Relaxed structures from a DFT study of CH3 adsorbed on fluorinated monoclinic HfO2(-111), with 18.3 F per nm²

They can include metastable forms and reference structures, such as a clean host or a free molecule. Learned potentials proposed many of the starting structures, and made any amorphous part.

A slab (CF48H3Hf36O48, net moment 1 μB), relaxed in r2SCAN+rVV10 with the first 48 atoms held:
136
Lattice="11.8704 0 0 -4.9449 11.0328 0 0 0 28" pbc="T T F"
F 9.338 1.95 5.002
F 3.736 5.632 5
F -1.868 9.308 5
F 6.496 1.331 5.55
F 0.893 5.012 5.549
F 7.156 8.689 5.55
F 2.478 2.905 5.79
F 8.741 6.584 5.793
F 3.136 10.257 5.793
F -0.059 2.375 5.91
F 6.208 6.051 5.912
F 0.603 9.726 5.913
F 7.902 3.656 6.112
F 2.297 7.333 6.113
F -3.308 11.009 6.113
F 10.588 0.273 6.436
F 4.982 3.952 6.436
F -0.624 7.63 6.437
O 4.238 0.622 6.831
Hf 9.644 2.478 6.787
O -1.368 4.301 6.831
Hf 4.039 6.155 6.787
O 4.898 7.978 6.832
Hf -1.566 9.832 6.787
Hf 6.326 0.195 7.047
Hf 0.721 3.875 7.045
Hf 6.986 7.552 7.046
Hf 3.796 2.488 7.232
Hf -1.809 6.166 7.234
Hf 4.457 9.844 7.234
F 8.348 0.873 7.5
F 2.743 4.551 7.499
F -2.862 8.229 7.502
Hf 0.484 0.349 7.714
Hf 6.749 4.027 7.713
Hf 1.143 7.705 7.713
F 1.806 2.053 7.871
O 5.873 2.157 7.941
F 8.072 5.729 7.873
O 0.267 5.835 7.941
F 2.467 9.407 7.875
O 6.533 9.512 7.942
O -0.677 2.062 8.205
O 5.588 5.74 8.205
O -0.017 9.419 8.206
O 8.494 3.226 8.455
O 2.889 6.904 8.455
O -2.716 10.583 8.455
O 3.808 2.907 9.179
O -1.803 6.587 9.176
O 4.47 10.262 9.174
O 6.605 0.187 9.487
O 0.991 3.878 9.506
O 7.265 7.558 9.498
O 0.211 0.248 9.82
O 6.476 3.923 9.819
O 0.875 7.605 9.811
Hf 5.501 1.967 10.085
Hf -0.13 5.644 10.095
Hf 6.172 9.328 10.092
O 4.217 0.407 10.271
Hf -0.28 2.315 10.313
O -1.408 4.086 10.272
Hf 5.965 5.985 10.3
O 4.873 7.779 10.279
Hf 0.367 9.654 10.298
Hf 8.527 3.454 10.515
O 4.018 5.369 10.451
Hf 2.94 7.142 10.471
O -1.581 9.034 10.528
Hf -2.678 10.829 10.513
O 9.639 1.671 10.554
Hf 8.345 0.119 10.725
Hf -2.849 7.475 10.741
Hf 2.757 3.796 10.773
O 1.754 1.841 11.017
O 8.021 5.522 10.994
O 2.434 9.179 11.015
O 7.245 1.888 11.334
O 1.599 5.588 11.332
O -3.964 9.256 11.355
O 4.432 2.844 11.642
O 5.078 10.192 11.642
O -1.164 6.522 11.669
O -0.235 2.614 12.378
O 5.958 6.178 12.371
O 0.397 9.854 12.358
O 2.672 0.038 12.585
O 8.902 3.704 12.611
O 3.288 7.281 12.604
F 0.117 0.053 12.92
O -3.257 7.288 12.879
O 3.014 10.948 12.88
O 2.338 3.536 13.005
F 6.441 3.711 12.955
Hf 1.482 1.696 13.139
Hf 7.741 5.423 13.07
F 0.804 7.376 13.12
Hf 2.134 9.07 13.097
F 5.526 1.193 13.312
F 6.145 8.543 13.336
Hf 2.123 5.59 13.424
F -0.031 4.997 13.529
Hf 4.452 3.284 13.579
Hf 5.067 10.634 13.575
Hf -1.211 6.985 13.666
Hf -3.714 9.276 13.727
Hf 7.54 1.898 13.768
O 9.628 1.488 13.936
O -1.659 8.893 13.938
Hf -1.395 3.33 14.033
Hf -0.743 10.669 14.022
Hf 4.868 6.954 14.121
O 4.075 5.111 14.198
F 3.323 1.772 14.395
F -2.388 5.45 14.358
F 3.912 9.11 14.351
F 0.329 2.149 14.733
F 6.654 5.873 14.717
F 1.031 9.565 14.7
F -3.062 10.887 14.813
F 8.328 3.364 14.934
F 2.663 7.033 14.872
F 5.789 2.828 15.019
F 6.352 10.228 15.032
F 7.41 0.76 15.278
F 8.014 8.182 15.265
F 1.74 4.52 15.391
F -0.341 6.859 15.374
F -1.084 3.831 15.844
F 5.124 7.47 15.919
F -0.6 11.015 15.876
C 1.654 4.971 16.774
H 0.882 5.73 16.794
H 2.638 5.357 17.022
H 1.386 4.081 17.331

A slab (CF48H3Hf36O48, net moment 1 μB), relaxed in r2SCAN+rVV10 with the first 48 atoms held:
136
Lattice="11.8704 0 0 -4.9449 11.0328 0 0 0 28" pbc="T T F"
F 9.338 1.95 5.002
F 3.736 5.632 5
F -1.868 9.308 5
F 6.496 1.331 5.55
F 0.893 5.012 5.549
F 7.156 8.689 5.55
F 2.478 2.905 5.79
F 8.741 6.584 5.793
F 3.136 10.257 5.793
F -0.059 2.375 5.91
F 6.208 6.051 5.912
F 0.603 9.726 5.913
F 7.902 3.656 6.112
F 2.297 7.333 6.113
F -3.308 11.009 6.113
F 10.588 0.273 6.436
F 4.982 3.952 6.436
F -0.624 7.63 6.437
O 4.238 0.622 6.831
Hf 9.644 2.478 6.787
O -1.368 4.301 6.831
Hf 4.039 6.155 6.787
O 4.898 7.978 6.832
Hf -1.566 9.832 6.787
Hf 6.326 0.195 7.047
Hf 0.721 3.875 7.045
Hf 6.986 7.552 7.046
Hf 3.796 2.488 7.232
Hf -1.809 6.166 7.234
Hf 4.457 9.844 7.234
F 8.348 0.873 7.5
F 2.743 4.551 7.499
F -2.862 8.229 7.502
Hf 0.484 0.349 7.714
Hf 6.749 4.027 7.713
Hf 1.143 7.705 7.713
F 1.806 2.053 7.871
O 5.873 2.157 7.941
F 8.072 5.729 7.873
O 0.267 5.835 7.941
F 2.467 9.407 7.875
O 6.533 9.512 7.942
O -0.677 2.062 8.205
O 5.588 5.74 8.205
O -0.017 9.419 8.206
O 8.494 3.226 8.455
O 2.889 6.904 8.455
O -2.716 10.583 8.455
O 3.808 2.906 9.179
O -1.802 6.587 9.177
O 4.47 10.263 9.174
O 6.605 0.187 9.488
O 0.992 3.878 9.507
O 7.265 7.558 9.498
O 0.212 0.249 9.819
O 6.476 3.923 9.819
O 0.875 7.604 9.811
Hf 5.5 1.968 10.086
Hf -0.13 5.644 10.095
Hf 6.173 9.328 10.092
O 4.217 0.407 10.272
Hf -0.279 2.315 10.313
O -1.407 4.085 10.27
Hf 5.965 5.985 10.3
O 4.874 7.779 10.278
Hf 0.368 9.653 10.299
O 4.019 5.369 10.45
Hf 8.527 3.455 10.514
Hf 2.94 7.143 10.47
O -1.58 9.033 10.531
Hf -2.678 10.829 10.513
O 9.638 1.671 10.554
Hf 8.345 0.119 10.725
Hf -2.85 7.474 10.742
Hf 2.758 3.797 10.774
O 1.755 1.841 11.02
O 8.02 5.523 10.995
O 2.435 9.178 11.016
O 7.245 1.889 11.335
O 1.601 5.587 11.333
O -3.964 9.257 11.354
O 4.428 2.844 11.642
O 5.079 10.194 11.641
O -1.166 6.52 11.67
O -0.237 2.609 12.377
O 5.959 6.179 12.372
O 0.399 9.855 12.36
O 2.67 0.032 12.587
O 8.907 3.709 12.605
O 3.293 7.279 12.598
F 0.117 0.055 12.919
O -3.256 7.29 12.881
O 3.013 10.948 12.88
O 2.333 3.539 13.014
F 6.438 3.714 12.951
Hf 1.482 1.696 13.142
Hf 7.743 5.423 13.073
F 0.802 7.377 13.103
Hf 2.138 9.067 13.1
F 5.525 1.195 13.309
F 6.15 8.547 13.335
Hf 2.121 5.595 13.424
F -0.031 4.992 13.524
Hf 4.447 3.296 13.578
Hf 5.068 10.64 13.574
Hf -1.206 6.986 13.667
Hf -3.711 9.279 13.726
Hf 7.532 1.899 13.765
O 9.621 1.494 13.937
O -1.656 8.893 13.948
Hf -1.399 3.331 14.023
Hf -0.739 10.67 14.021
Hf 4.872 6.959 14.117
O 4.067 5.122 14.207
F 3.919 9.114 14.347
F 3.326 1.773 14.391
F -2.384 5.452 14.358
F 0.329 2.163 14.732
F 6.653 5.879 14.718
F 1.032 9.563 14.701
F -3.068 10.896 14.812
F 8.305 3.381 14.918
F 2.649 7.068 14.853
F 5.779 2.833 15.018
F 6.347 10.235 15.032
F 7.401 0.765 15.277
F 8.012 8.191 15.267
F 1.727 4.571 15.414
F -0.314 6.835 15.362
F -1.123 3.809 15.849
F 5.118 7.475 15.916
F -0.6 11.017 15.874
C 1.567 5.027 16.791
H 1.864 6.068 16.805
H 0.517 4.88 17.014
H 2.224 4.388 17.371

A slab (CF48H3Hf36O48, net moment 1 μB), relaxed in r2SCAN+rVV10 with the first 48 atoms held:
136
Lattice="11.8704 0 0 -4.9449 11.0328 0 0 0 28" pbc="T T F"
F 9.338 1.95 5.002
F 3.736 5.632 5
F -1.868 9.308 5
F 6.496 1.331 5.55
F 0.893 5.012 5.549
F 7.156 8.689 5.55
F 2.478 2.905 5.79
F 8.741 6.584 5.793
F 3.136 10.257 5.793
F -0.059 2.375 5.91
F 6.208 6.051 5.912
F 0.603 9.726 5.913
F 7.902 3.656 6.112
F 2.297 7.333 6.113
F -3.308 11.009 6.113
F 10.588 0.273 6.436
F 4.982 3.952 6.436
F -0.624 7.63 6.437
O 4.238 0.622 6.831
Hf 9.644 2.478 6.787
O -1.368 4.301 6.831
Hf 4.039 6.155 6.787
O 4.898 7.978 6.832
Hf -1.566 9.832 6.787
Hf 6.326 0.195 7.047
Hf 0.721 3.875 7.045
Hf 6.986 7.552 7.046
Hf 3.796 2.488 7.232
Hf -1.809 6.166 7.234
Hf 4.457 9.844 7.234
F 8.348 0.873 7.5
F 2.743 4.551 7.499
F -2.862 8.229 7.502
Hf 0.484 0.349 7.714
Hf 6.749 4.027 7.713
Hf 1.143 7.705 7.713
F 1.806 2.053 7.871
O 5.873 2.157 7.941
F 8.072 5.729 7.873
O 0.267 5.835 7.941
F 2.467 9.407 7.875
O 6.533 9.512 7.942
O -0.677 2.062 8.205
O 5.588 5.74 8.205
O -0.017 9.419 8.206
O 8.494 3.226 8.455
O 2.889 6.904 8.455
O -2.716 10.583 8.455
O 3.802 2.91 9.175
O -1.794 6.577 9.175
O 4.465 10.257 9.171
O 6.6 0.209 9.487
O 0.988 3.878 9.492
O 7.266 7.545 9.481
O 0.211 0.248 9.811
O 6.476 3.922 9.817
O 0.872 7.607 9.82
Hf 5.478 1.977 10.101
Hf -0.094 5.648 10.095
Hf 6.165 9.327 10.093
O 4.205 0.415 10.273
Hf -0.305 2.3 10.294
O -1.39 4.091 10.318
Hf 5.968 5.985 10.288
O 4.876 7.773 10.261
Hf 0.378 9.673 10.309
O 9.606 1.686 10.462
Hf 8.53 3.462 10.497
O 4.016 5.368 10.517
Hf 2.924 7.157 10.516
O -1.568 9.03 10.544
Hf -2.679 10.811 10.514
Hf 8.362 0.116 10.72
Hf 2.746 3.812 10.736
Hf -2.866 7.48 10.716
O 1.742 1.852 10.987
O 8.03 5.511 10.994
O 2.416 9.22 11.002
O -3.959 9.249 11.32
O 7.225 1.89 11.351
O 1.636 5.585 11.351
O -1.181 6.521 11.645
O 5.117 10.254 11.625
O 4.427 2.88 11.658
O 5.98 6.177 12.342
O -0.367 2.377 12.386
O 0.433 9.953 12.373
O 2.663 0.036 12.604
O 8.856 3.642 12.624
O 3.349 7.464 12.571
O -3.26 7.271 12.849
O 2.307 3.604 12.872
O 3.076 10.966 12.904
F 0.803 7.405 12.95
F -4.736 11.025 12.995
Hf 1.488 1.718 13.064
F 6.394 3.687 13.107
Hf 7.729 5.41 13.077
Hf 2.155 9.093 13.125
F -0.164 4.798 13.33
F 6.143 8.546 13.261
F 5.448 1.287 13.396
Hf 7.545 1.887 13.581
Hf -1.198 6.909 13.579
Hf 5.138 10.661 13.595
Hf 4.357 3.297 13.654
Hf 1.839 5.55 13.796
Hf -3.692 9.194 13.799
O 3.921 5.202 13.919
O -1.582 8.795 13.935
Hf 4.832 6.982 14.005
Hf 10.417 3.13 14.066
Hf -0.751 10.644 14.053
F 3.183 1.782 14.388
F -2.42 5.467 14.374
F 3.937 9.204 14.398
F 0.457 2.2 14.71
F 6.589 5.83 14.681
F 0.992 9.472 14.72
F 2.615 7.151 14.826
O 9.935 1.224 14.883
F 8.37 3.218 14.907
F -2.868 10.664 14.934
F 0.144 6.472 15.012
F 6.506 10.05 15.01
F 7.244 0.879 15.175
F 5.381 3.09 15.267
F 1.795 4.445 15.321
F 8.082 8.007 15.27
F 4.482 0.114 15.848
F -1.093 3.833 15.79
F 5.08 7.452 15.82
C 9.954 1.02 16.346
H 9.61 0.01 16.559
H 10.976 1.164 16.686
H 9.277 1.75 16.779

A slab (CF48H3Hf36O48, net moment 1 μB), relaxed in r2SCAN+rVV10 with the first 48 atoms held:
136
Lattice="11.8704 0 0 -4.9449 11.0328 0 0 0 28" pbc="T T F"
F 9.338 1.95 5.002
F 3.736 5.632 5
F -1.868 9.308 5
F 6.496 1.331 5.55
F 0.893 5.012 5.549
F 7.156 8.689 5.55
F 2.478 2.905 5.79
F 8.741 6.584 5.793
F 3.136 10.257 5.793
F -0.059 2.375 5.91
F 6.208 6.051 5.912
F 0.603 9.726 5.913
F 7.902 3.656 6.112
F 2.297 7.333 6.113
F -3.308 11.009 6.113
F 10.588 0.273 6.436
F 4.982 3.952 6.436
F -0.624 7.63 6.437
O 4.238 0.622 6.831
Hf 9.644 2.478 6.787
O -1.368 4.301 6.831
Hf 4.039 6.155 6.787
O 4.898 7.978 6.832
Hf -1.566 9.832 6.787
Hf 6.326 0.195 7.047
Hf 0.721 3.875 7.045
Hf 6.986 7.552 7.046
Hf 3.796 2.488 7.232
Hf -1.809 6.166 7.234
Hf 4.457 9.844 7.234
F 8.348 0.873 7.5
F 2.743 4.551 7.499
F -2.862 8.229 7.502
Hf 0.484 0.349 7.714
Hf 6.749 4.027 7.713
Hf 1.143 7.705 7.713
F 1.806 2.053 7.871
O 5.873 2.157 7.941
F 8.072 5.729 7.873
O 0.267 5.835 7.941
F 2.467 9.407 7.875
O 6.533 9.512 7.942
O -0.677 2.062 8.205
O 5.588 5.74 8.205
O -0.017 9.419 8.206
O 8.494 3.226 8.455
O 2.889 6.904 8.455
O -2.716 10.583 8.455
O 3.811 2.916 9.168
O -1.793 6.59 9.18
O 4.473 10.268 9.17
O 6.6 0.201 9.474
O 0.994 3.885 9.482
O 7.267 7.559 9.49
O 0.212 0.248 9.816
O 6.477 3.931 9.815
O 0.87 7.605 9.817
Hf 5.504 1.972 10.085
Hf -0.105 5.653 10.103
Hf 6.162 9.328 10.091
O 4.208 0.42 10.259
Hf -0.292 2.312 10.295
O -1.395 4.098 10.277
Hf 5.976 5.991 10.299
O 4.87 7.776 10.266
Hf 0.368 9.667 10.296
O 9.631 1.684 10.529
Hf 8.528 3.468 10.512
O 4.029 5.363 10.538
Hf 2.926 7.148 10.513
O -1.579 9.039 10.539
Hf -2.678 10.828 10.508
Hf 8.343 0.133 10.711
Hf 2.741 3.807 10.712
Hf -2.859 7.48 10.732
O 1.758 1.852 10.983
O 8.032 5.524 10.99
O 2.42 9.208 10.984
O 7.24 1.902 11.326
O 1.644 5.581 11.337
O -3.963 9.256 11.347
O 4.433 2.857 11.632
O 5.089 10.224 11.632
O -1.177 6.536 11.672
O 6.016 6.248 12.35
O 0.402 9.932 12.347
O -0.267 2.545 12.351
O 2.649 0.054 12.597
O 8.901 3.7 12.607
O 3.305 7.405 12.609
O 2.372 3.612 12.846
F 0.166 0.052 12.935
F 6.43 3.733 12.934
O -3.235 7.291 12.874
F 0.825 7.431 12.913
O 3.025 10.985 12.851
Hf 1.488 1.759 13.085
Hf 7.758 5.433 13.082
Hf 2.15 9.122 13.078
F 5.498 1.224 13.32
F -0.091 4.876 13.309
F 6.137 8.595 13.307
Hf 4.443 3.28 13.57
Hf -1.139 6.964 13.625
Hf 5.094 10.646 13.575
Hf 1.941 5.58 13.742
Hf -3.688 9.267 13.709
Hf 7.526 1.913 13.754
O 4.033 5.155 13.927
O -1.603 8.841 13.933
O 9.607 1.484 13.972
Hf -1.407 3.304 14.031
Hf 4.865 6.988 14.042
Hf -0.753 10.666 14.025
F -2.333 5.459 14.343
F 3.255 1.815 14.377
F 3.897 9.19 14.379
F 0.34 2.133 14.691
F 6.612 5.801 14.693
F 0.988 9.462 14.686
F 8.313 3.391 14.917
F 2.773 7.038 14.92
F -2.909 10.74 14.888
F 5.77 2.874 15.015
F 0.317 6.498 14.962
F 6.392 10.268 15.025
F 7.351 0.76 15.244
F 1.827 4.403 15.228
F 7.918 8.159 15.214
F 4.487 0.104 15.83
F -1.081 3.841 15.818
F 5.193 7.516 15.824
C -1.637 7.182 16.758
H -0.941 8.008 16.815
H -1.259 6.175 16.871
H -2.69 7.375 16.888
